Relaxed structures: Pm-3m YB6(110) on I-43d Bi4Si3O12(110)

6 cells of YB6(110) on 2 of Bi4Si3O12(110), with [1-12] along [001]; the film is strained by +2.3% and +2.3% in the plane and −1.6% along its normal. The learned potential PET-MAD placed the film on the substrate, for up to three pairs of terminations. DFT then relaxed up to 6 Å on each side of the interface, with the rest of the substrate held and the rest of the film rigid, and the same atoms of each slab alone.

The strained slab of Pm-3m YB6(110) alone (144 B and 24 Y atoms), relaxed in r2SCAN+rVV10:
168
Lattice="5.9114 8.3599 0 -11.8227 8.3599 0 0 0 23.04" pbc="T T F"
B -0.27 2.757 6.493
B 1.219 2.76 6.489
B -6.182 6.937 6.493
B -4.693 6.939 6.489
B -0.27 6.937 6.493
B 1.219 6.94 6.489
B -6.181 11.117 6.494
B -4.693 11.12 6.489
B -0.27 11.117 6.493
B 1.219 11.12 6.489
B -6.182 15.297 6.493
B -4.693 15.3 6.489
B -3.345 2.758 7.336
B -1.619 2.755 7.339
B -9.257 6.938 7.336
B -7.53 6.935 7.339
B -3.345 6.938 7.336
B -1.619 6.935 7.339
B 2.566 6.938 7.336
B 4.293 6.935 7.339
B -9.257 11.118 7.336
B -7.53 11.115 7.339
B -3.345 11.118 7.336
B -1.619 11.115 7.339
Y 0.472 0.67 8.038
Y -5.439 4.849 8.038
Y 0.473 4.849 8.038
Y -5.439 9.03 8.038
Y 0.472 9.03 8.038
Y -5.439 13.21 8.038
B -2.483 4.008 8.246
B -2.482 5.685 8.246
B 3.429 5.685 8.246
B -8.394 8.188 8.246
B -2.483 8.188 8.246
B 3.429 8.188 8.246
B -8.393 9.865 8.246
B -2.482 9.865 8.246
B 3.429 9.865 8.246
B -8.394 12.368 8.246
B -2.483 12.368 8.246
B -2.482 14.045 8.246
B -3.364 2.757 9.104
B -1.607 2.756 9.106
B -9.275 6.937 9.104
B -7.519 6.936 9.106
B -3.364 6.937 9.104
B -1.607 6.936 9.106
B 2.547 6.937 9.104
B 4.304 6.936 9.106
B -9.275 11.117 9.104
B -7.519 11.116 9.106
B -3.364 11.117 9.104
B -1.607 11.116 9.106
B -0.402 2.757 10.225
B 1.342 2.756 10.223
B -6.314 6.937 10.225
B -4.57 6.936 10.223
B -0.402 6.937 10.225
B 1.342 6.936 10.223
B -6.314 11.117 10.225
B -4.57 11.116 10.223
B -0.402 11.117 10.225
B 1.342 11.116 10.223
B -6.314 15.297 10.225
B -4.57 15.296 10.223
B 0.47 1.504 11.094
B -5.443 4.01 11.095
B 0.469 4.01 11.095
Y -2.47 4.845 11.05
B -5.441 5.685 11.094
B 0.47 5.685 11.094
B -11.354 8.19 11.095
B -5.443 8.19 11.095
B 0.469 8.19 11.095
Y -8.381 9.025 11.05
Y -2.47 9.025 11.05
Y 3.442 9.025 11.05
B -5.441 9.864 11.094
B 0.47 9.864 11.094
B -5.443 12.37 11.095
Y -8.381 13.205 11.05
Y -2.47 13.205 11.05
B -5.441 14.044 11.094
B -0.415 2.754 11.963
B 1.334 2.76 11.965
B -6.326 6.934 11.963
B -4.578 6.94 11.965
B -0.415 6.934 11.963
B 1.334 6.94 11.965
B -6.326 11.114 11.963
B -4.578 11.12 11.965
B -0.415 11.114 11.963
B 1.334 11.12 11.965
B -6.326 15.294 11.963
B -4.578 15.3 11.965
B -3.382 2.755 13.07
B -1.619 2.753 13.066
B -9.293 6.934 13.07
B -7.53 6.933 13.066
B -3.382 6.934 13.07
B -1.618 6.933 13.066
B 2.53 6.934 13.07
B 4.293 6.933 13.066
B -9.293 11.114 13.07
B -7.53 11.113 13.066
B -3.382 11.114 13.07
B -1.619 11.113 13.066
B -2.496 4.005 13.895
Y -5.181 4.865 13.878
Y 0.731 4.865 13.878
B -2.496 5.678 13.892
B 3.415 5.678 13.892
B -8.407 8.185 13.895
B -2.496 8.185 13.895
B 3.416 8.185 13.895
Y -11.092 9.045 13.878
Y -5.181 9.045 13.878
Y 0.731 9.045 13.878
B -8.408 9.858 13.892
B -2.496 9.858 13.892
B 3.415 9.858 13.892
B -8.407 12.365 13.895
B -2.496 12.365 13.895
Y -5.181 13.225 13.878
B -2.496 14.038 13.892
B -3.398 2.753 14.834
B -1.629 2.752 14.805
B -9.309 6.933 14.834
B -7.541 6.931 14.805
B -3.398 6.933 14.834
B -1.629 6.931 14.805
B 2.514 6.933 14.834
B 4.282 6.931 14.805
B -9.309 11.113 14.834
B -7.541 11.111 14.805
B -3.398 11.113 14.834
B -1.63 11.111 14.805
B 1.317 2.748 16
B -4.595 6.928 16
B 1.317 6.928 16
B -4.595 11.108 16
B 1.317 11.108 16
B -4.595 15.288 16
B -0.502 2.747 16.056
B -6.413 6.927 16.056
B -0.502 6.927 16.056
B -6.413 11.107 16.056
B -0.502 11.107 16.056
B -6.413 15.287 16.056
Y -2.215 4.844 16.317
Y -8.126 9.024 16.317
Y -2.215 9.024 16.317
Y 3.696 9.024 16.317
Y -8.126 13.204 16.317
Y -2.215 13.204 16.317
B 0.424 1.429 16.497
B -5.486 4.068 16.496
B 0.426 4.068 16.496
B -5.487 5.608 16.497
B 0.424 5.608 16.497
B -11.397 8.248 16.496
B -5.486 8.248 16.496
B 0.426 8.248 16.496
B -5.487 9.788 16.497
B 0.424 9.788 16.497
B -5.486 12.428 16.496
B -5.487 13.968 16.497
